Relaxed structures: NaLuPo2

Films of NaLuPo2 with (11-20) faces were cut to different thicknesses. Each has the bulk's composition, and bare surfaces. Indices refer to the conventional cell of the ordered crystal (R-3m). On the cubic axes of the simpler crystal in which Na and Lu aren't told apart, (11-20) is of the type {110}. The in-plane lattice was held at the bulk's, and all atoms relaxed.

NaLuPo2 (R-3m), relaxed in HSE06 (VASP):
{"group": "R-3m", "cell": {"a": 4.462, "c": 23.136}, "sites": [["Lu", "3b", 0, 0, 0.5], ["Na", "3a", 0, 0, 0], ["Po", "6c", 0, 0, 0.2436]]}

NaLuPo2 (R-3m), relaxed in PBEsol (VASP):
{"group": "R-3m", "cell": {"a": 4.398, "c": 22.982}, "sites": [["Lu", "3b", 0, 0, 0.5], ["Na", "3a", 0, 0, 0], ["Po", "6c", 0, 0, 0.2437]]}

The (11-20) surface of NaLuPo2 (R-3m), 4.4 Å film, relaxed in HSE06 (VASP):
8
Lattice="8.1315 -0.019 0 -2.4312 7.3359 0 0 0 15.1988" pbc="T T F"
Po 1.743 1.456 6.124
Po 3.957 5.861 6.124
Na -1.216 3.668 6.854
Lu 4.066 -0.01 7.398
Lu 2.85 3.658 7.801
Na 0 0 8.345
Po 5.173 2.193 9.075
Po 0.528 5.124 9.075

The (11-20) surface of NaLuPo2 (R-3m), 4.4 Å film, relaxed in PBEsol (VASP):
8
Lattice="8.0703 -0.0002 0 -2.3961 7.2301 0 0 0 15.1988" pbc="T T F"
Po 1.714 1.442 6.148
Po 3.96 5.788 6.148
Na -1.198 3.615 6.79
Lu 4.035 0 7.389
Lu 2.837 3.615 7.809
Na 0 0 8.409
Po 5.159 2.173 9.051
Po 0.516 5.057 9.051

The (11-20) surface of NaLuPo2 (R-3m), 4.4 Å film, relaxed in r2SCAN (VASP):
8
Lattice="8.1079 -0.0227 0 -2.4275 7.3248 0 0 0 15.1988" pbc="T T F"
Po 1.727 1.449 6.143
Po 3.954 5.853 6.143
Na -1.214 3.662 6.806
Lu 4.054 -0.011 7.4
Lu 2.84 3.651 7.799
Na 0 0 8.393
Po 5.167 2.19 9.056
Po 0.513 5.112 9.056

The (11-20) surface of NaLuPo2 (R-3m), 6.6 Å film, relaxed in HSE06 (VASP):
12
Lattice="8.1315 -0.019 0 -2.4312 7.3359 0 0 0 17.3976" pbc="T T F"
Po 1.772 1.781 6.339
Na -1.216 3.668 6.292
Po 3.929 5.536 6.339
Lu 4.066 -0.01 6.868
Na 0 0 8.699
Po 5.497 1.968 8.699
Lu 2.85 3.658 8.699
Po 0.203 5.349 8.699
Lu 4.066 -0.01 10.53
Po 1.772 1.781 11.059
Na -1.216 3.668 11.106
Po 3.929 5.536 11.059

The (11-20) surface of NaLuPo2 (R-3m), 6.6 Å film, relaxed in PBEsol (VASP):
12
Lattice="8.0703 -0.0002 0 -2.3961 7.2301 0 0 0 17.3976" pbc="T T F"
Na -1.198 3.615 6.274
Po 1.756 1.772 6.368
Po 3.918 5.457 6.368
Lu 4.035 0 6.901
Na 0 0 8.699
Po 5.465 1.966 8.699
Lu 2.837 3.615 8.699
Po 0.209 5.264 8.699
Lu 4.035 0 10.496
Po 1.756 1.772 11.03
Po 3.918 5.457 11.03
Na -1.198 3.615 11.123

The (11-20) surface of NaLuPo2 (R-3m), 6.6 Å film, relaxed in r2SCAN (VASP):
12
Lattice="8.1079 -0.0227 0 -2.4275 7.3248 0 0 0 17.3976" pbc="T T F"
Po 1.76 1.772 6.343
Na -1.214 3.662 6.291
Po 3.92 5.53 6.343
Lu 4.054 -0.011 6.874
Na 0 0 8.699
Po 5.482 1.961 8.699
Lu 2.84 3.651 8.699
Po 0.199 5.341 8.699
Lu 4.054 -0.011 10.523
Po 1.76 1.772 11.055
Na -1.214 3.662 11.107
Po 3.92 5.53 11.055

The (11-20) surface of NaLuPo2 (R-3m), 8.8 Å film, relaxed in HSE06 (VASP):
16
Lattice="8.1315 -0.019 0 -2.4312 7.3359 0 0 0 19.5964" pbc="T T F"
Po 1.835 1.744 6.154
Po 3.865 5.573 6.154
Na -1.216 3.668 6.618
Lu 4.066 -0.01 7.099
Na 0 0 8.146
Lu 2.85 3.658 8.329
Po 5.415 1.924 8.912
Po 0.286 5.393 8.912
Po 1.501 1.725 10.684
Po 4.199 5.592 10.684
Lu 4.066 -0.01 11.267
Na -1.216 3.668 11.451
Lu 2.85 3.658 12.497
Na 0 0 12.978
Po 5.081 1.905 13.442
Po 0.62 5.412 13.442

The (11-20) surface of NaLuPo2 (R-3m), 8.8 Å film, relaxed in PBEsol (VASP):
16
Lattice="8.0703 -0.0002 0 -2.3961 7.2301 0 0 0 19.5964" pbc="T T F"
Po 1.842 1.733 6.185
Po 3.832 5.497 6.185
Na -1.198 3.615 6.63
Lu 4.035 0 7.168
Na 0 0 8.148
Lu 2.837 3.615 8.353
Po 5.387 1.915 8.958
Po 0.288 5.315 8.958
Po 1.486 1.699 10.638
Po 4.189 5.53 10.638
Lu 4.035 0 11.243
Na -1.198 3.615 11.449
Lu 2.837 3.615 12.428
Na 0 0 12.967
Po 5.03 1.882 13.412
Po 0.644 5.348 13.412

The (11-20) surface of NaLuPo2 (R-3m), 8.8 Å film, relaxed in r2SCAN (VASP):
16
Lattice="8.1079 -0.0227 0 -2.4275 7.3248 0 0 0 19.5964" pbc="T T F"
Po 1.821 1.742 6.168
Po 3.859 5.56 6.168
Na -1.214 3.662 6.566
Lu 4.054 -0.011 7.091
Na 0 0 8.152
Lu 2.84 3.651 8.342
Po 5.406 1.915 8.896
Po 0.274 5.387 8.896
Po 1.488 1.725 10.7
Po 4.193 5.577 10.7
Lu 4.054 -0.011 11.255
Na -1.214 3.662 11.444
Lu 2.84 3.651 12.505
Na 0 0 13.031
Po 5.073 1.898 13.428
Po 0.608 5.404 13.428
